Relaxed crystal structures

Y3Pd2 (R-3), relaxed in PBEsol:
{"group": "R-3", "cell": {"a": 8.676, "c": 16.311}, "sites": [["Y", "3a", 0, 0, 0], ["Y", "6c", 0, 0, 0.2044], ["Y", "18f", 0.0132, 0.2502, 0.5925], ["Pd", "18f", 0.0212, 0.6107, 0.5685]]}

Sc3Pt2 (R-3), relaxed in r2SCAN:
{"group": "R-3", "cell": {"a": 8.175, "c": 15.694}, "sites": [["Sc", "3a", 0, 0, 0], ["Sc", "6c", 0, 0, 0.1978], ["Sc", "18f", 0.0049, 0.2595, 0.5946], ["Pt", "18f", 0.0139, 0.6248, 0.5696]]}

Pt6Ga2Al7 (R-3), relaxed in r2SCAN:
{"group": "R-3", "cell": {"a": 7.299, "c": 15.634}, "sites": [["Al", "3a", 0, 0, 0], ["Ga", "6c", 0, 0, 0.3333], ["Al", "18f", 0.3368, 0.0026, 0.2157], ["Pt", "18f", 0.3326, 0.0003, 0.0566]]}

Pt6Be2Al7 (R-3), relaxed in r2SCAN:
{"group": "R-3", "cell": {"a": 7.1, "c": 15.601}, "sites": [["Al", "3a", 0, 0, 0], ["Be", "6c", 0, 0, 0.3329], ["Al", "18f", 0.3359, 0.0019, 0.2157], ["Pt", "18f", 0.3401, 0.0001, 0.0544]]}

Ti7Ta2C6 (R-3), relaxed in r2SCAN:
{"group": "R-3", "cell": {"a": 5.39, "c": 21.941}, "sites": [["Ti", "3a", 0, 0, 0], ["Ta", "6c", 0, 0, 0.3334], ["Ti", "18f", 0.3357, 0.0024, 0.2249], ["C", "18f", 0.332, 0.0001, 0.0599]]}

Pt6Ga2Al7 (R-3), relaxed in LDA:
{"group": "R-3", "cell": {"a": 7.229, "c": 15.513}, "sites": [["Al", "3a", 0, 0, 0], ["Ga", "6c", 0, 0, 0.3333], ["Al", "18f", 0.3365, 0.0024, 0.2156], ["Pt", "18f", 0.3327, 0.0003, 0.0562]]}
